Relaxed point defects in NiTeO3 (P63)

Each is one defect in a periodic cell, named by the atoms that it adds and removes. Nearby atoms may have rearranged, and its site needn't be the most stable one. Unless it was free, the lattice is the bulk crystal's, which may come from another functional.

One O vacancy (Ni16O47Te16), relaxed in r2SCANh:
79
Lattice="5.5448 -9.6033 0 5.5453 9.6036 0 -2.7724 4.8017 10.6222" pbc="T T T"
Te 5.533 -6.407 0.025
Te 2.768 -1.603 0.011
Te 8.324 -1.595 0.032
Te 5.548 3.198 0.034
Ni 2.775 -4.796 0.4
Ni 0.008 0.008 0.399
Ni 5.553 0.006 0.428
Ni 2.771 4.802 0.44
O 4.243 -4.142 1.75
O 7.07 -3.87 1.83
O 5.402 -1.558 1.806
O 1.46 0.661 1.759
O 6.996 0.66 1.796
O 4.279 0.948 1.795
O 9.823 0.939 1.775
O 8.171 3.243 1.774
O 4.247 5.456 1.787
O 7.067 5.748 1.774
O 5.402 8.049 1.768
O 2.603 3.259 1.851
Te 5.549 -3.195 2.692
Te 2.776 1.595 2.702
Te 8.336 1.618 2.686
Te 5.582 6.427 2.678
Ni 2.812 -4.787 3.056
Ni 0.022 0.023 3.057
Ni 5.556 0.018 3.089
Ni 2.839 4.838 3.089
O 4.066 -5.683 4.406
O 2.94 -3.226 4.424
O 1.279 -0.93 4.419
O 4.103 -0.638 4.445
O 0.213 1.563 4.425
O 6.85 4.16 4.411
O 4.103 8.914 4.411
O 6.821 -0.917 4.457
O 5.695 1.582 4.458
O 3.982 3.853 4.465
O 2.82 6.325 4.475
Te 0.139 3.297 5.235
Te 2.765 -1.602 5.335
Te 5.534 3.218 5.346
Te 2.768 7.999 5.349
Ni 2.789 -4.826 5.701
Ni -0.007 0.025 5.703
Ni 5.534 0.005 5.747
Ni 2.715 4.764 5.739
O 4.183 -4.134 7.085
O 5.379 -1.572 7.109
O 1.442 0.618 7.086
O 6.969 0.636 7.106
O 4.261 0.926 7.111
O 2.607 3.227 7.095
O 8.114 3.226 7.065
O 4.189 5.442 7.082
O 1.474 5.707 7.082
O 7.02 5.711 7.068
O 5.38 8.019 7.071
O 4.231 10.457 7.075
Te 2.752 1.591 7.995
Te -0.018 6.39 7.993
Te 5.535 6.393 7.975
Te 2.777 11.204 7.969
Ni 5.541 -0.002 8.403
Ni 2.766 4.798 8.388
Ni 8.3 4.795 8.36
Ni 5.531 9.586 8.364
O 2.938 -3.226 9.73
O 1.275 -0.928 9.738
O 0.161 1.571 9.726
O -1.489 3.888 9.728
O 6.878 4.162 9.744
O 4.098 8.961 9.749
O 4.099 -0.633 9.774
O 5.712 1.567 9.77
O 4.052 3.876 9.757
O 1.341 4.16 9.759
O 2.939 6.37 9.752
O 1.266 8.665 9.774
